Relaxed surfaces of InAlSb2 (I-42d)

Miller indices refer to the conventional cell with roughly a = 6.4 Å, c = 12.7 Å. A slab's termination, or an adsorbate's site, needn't be the most stable one. Unless it was free, the lattice is the bulk crystal's, which may come from another functional.

A (110) slab (6 Al, 6 In and 12 Sb atoms), relaxed in r2SCAN:
24
Lattice="7.7812 0 0 -2.5797 7.3411 0 0 0 25.7758" pbc="T T F"
Sb -1.398 6.375 6.892
Sb 3.867 2.911 7.084
In 3.579 0.194 7.796
Al 6.203 3.915 7.837
Al 2.715 3.598 9.407
In -2.475 7.255 9.384
Sb 0.16 2.756 9.451
Sb 2.663 6.269 9.675
Sb 3.911 2.619 11.623
In -1.214 3.608 11.808
Sb -1.152 6.448 11.79
Al 1.401 7.282 11.825
In 2.677 3.608 13.968
Sb 2.738 6.448 13.986
Al -2.49 7.282 13.951
Sb 0.02 2.619 14.153
Sb -1.228 6.269 16.101
Sb 4.05 2.756 16.325
Al -1.175 3.598 16.368
In 1.416 7.255 16.392
Al 2.312 3.915 17.939
In 7.47 0.194 17.979
Sb -0.023 2.911 18.692
Sb 2.492 6.375 18.884

A (102) slab (10 Al, 10 In and 20 Sb atoms), relaxed in r2SCAN:
40
Lattice="6.3619 0 0 0 17.976 0 0 0 23.5172" pbc="T T F"
Sb 4.717 2.405 6.905
Sb 4.82 6.749 7
Sb 4.553 15.727 7.013
Sb 4.644 11.084 7.115
In 5.997 0.049 7.749
Al 6.003 4.533 7.807
In 6.007 13.446 7.801
Al 6.01 8.945 7.862
In 3.367 2.26 9.426
In 3.349 6.738 9.449
Al 3.332 11.218 9.446
Al 3.353 15.724 9.413
Sb 1.729 9.067 9.466
Sb 1.882 13.476 9.496
Sb 1.614 4.494 9.557
Sb 1.765 17.89 9.581
Sb 4.872 15.831 11.648
In 0.108 13.481 11.722
Al 0.144 17.974 11.721
Sb 5.023 2.238 11.759
Al 0.144 4.478 11.797
In 0.108 8.971 11.795
Sb 4.726 11.226 11.759
Sb 4.872 6.621 11.87
Sb 1.765 4.562 13.936
Sb 1.882 8.976 14.021
Sb 1.614 17.957 13.96
In 3.367 2.216 14.091
Al 3.353 6.727 14.104
Al 3.332 11.234 14.072
Sb 1.729 13.385 14.051
In 3.349 15.714 14.068
In 6.007 9.005 15.717
Al 6.01 13.506 15.655
Al 6.003 17.919 15.71
In 5.997 4.427 15.768
Sb 4.644 11.367 16.403
Sb 4.553 6.725 16.505
Sb 4.82 15.703 16.518
Sb 4.717 2.071 16.612

A (101) slab (12 Al, 12 In and 24 Sb atoms), relaxed in r2SCAN:
48
Lattice="6.3619 0 0 0 14.2026 0 0 0 31.4039" pbc="T T F"
Sb 5.415 12.845 7.461
In 1.855 3.437 8.43
Sb 4.73 7.762 8.377
In 6.083 10.276 8.492
Sb 1.24 0.331 8.563
Al 3.355 12.935 9.302
Al 6.102 5.808 9.607
Sb 4.795 3.46 9.798
Sb 2.022 10.684 10.041
Al 3.368 8.44 10.607
Al 6.343 1.377 10.729
Sb 1.715 6.409 11.28
Sb 4.746 13.598 11.477
In 3.302 4.188 12.123
In 0.117 11.411 12.107
Sb 1.496 2.121 12.84
Sb 4.754 9.22 12.785
In 0.1 7.091 13.529
In 3.184 0.011 13.707
Sb 4.852 4.909 14.385
Sb 1.62 11.987 14.44
Al 3.259 9.927 14.919
Al 0.074 2.843 14.992
Sb 1.824 7.779 15.649
Sb 5.005 0.712 15.755
Al 3.255 5.648 16.412
Al 0.079 12.767 16.485
Sb 1.671 3.582 17.019
Sb 4.801 10.707 16.964
In 0.003 8.48 17.697
In 3.281 1.4 17.874
Sb 4.677 6.37 18.564
Sb 1.573 13.474 18.619
In 0.121 4.303 19.281
In 3.298 11.284 19.297
Sb 1.565 9.097 19.927
Sb 4.896 2.082 20.124
Al 3.162 7.115 20.675
Al 0.187 0.051 20.797
Sb 5.203 12.01 21.362
Sb 1.614 5.032 21.606
Al 2.921 2.683 21.797
Al 0.174 9.76 22.102
Sb 4.421 8.16 22.841
In 2.902 12.418 22.912
Sb 1.549 0.729 23.027
In 5.035 5.055 22.974
Sb 2.235 9.849 23.943

A (116) slab (12 Al, 12 In and 24 Sb atoms), relaxed in r2SCAN with the first 16 atoms held:
48
Lattice="8.9971 0 0 0 14.9145 0 0 0 24.4341" pbc="T T F"
In 0 5.405 11
Al 4.499 5.405 11
In 2.249 12.863 11
Al 6.748 12.863 11
Sb 2.155 0.745 11.438
Sb 0.095 8.202 11.438
Sb 6.843 0.574 11.519
Sb 4.404 8.031 11.519
Al 0 1.335 12.915
In 4.499 1.335 12.915
Al 2.249 8.792 12.915
In 6.748 8.792 12.915
Sb 8.902 3.96 13.434
Sb 4.593 4.132 13.353
Sb 2.344 11.417 13.434
Sb 6.653 11.589 13.353
Sb 0.098 1.691 7.346
Sb 2.151 9.148 7.346
Sb 4.431 1.53 7.448
Sb 6.815 8.988 7.448
In 1.277 6.565 7.836
In 0.972 14.022 7.836
Al 7.569 6.589 8.006
Al 3.677 14.046 8.006
In 6.798 1.862 8.951
Al 2.236 2.018 8.969
In 4.448 9.319 8.951
Al 0.013 9.476 8.969
Sb 2.361 4.632 9.62
Sb 6.633 4.703 9.58
Sb 8.885 12.09 9.62
Sb 4.613 12.16 9.58
Al 6.684 4.5 14.901
In 2.281 4.609 14.912
Al 4.562 11.957 14.901
In 8.965 12.066 14.912
Sb 0.171 0.073 15.334
Sb 6.769 7.16 15.315
Sb 2.078 7.53 15.334
Sb 4.478 14.617 15.315
Al 2.481 1.129 16.201
Al 8.765 8.586 16.201
In 6.708 1.103 16.272
In 4.539 8.56 16.272
Sb 3.059 3.388 17.407
Sb 5.968 3.539 17.362
Sb 8.188 10.845 17.407
Sb 5.279 10.996 17.362
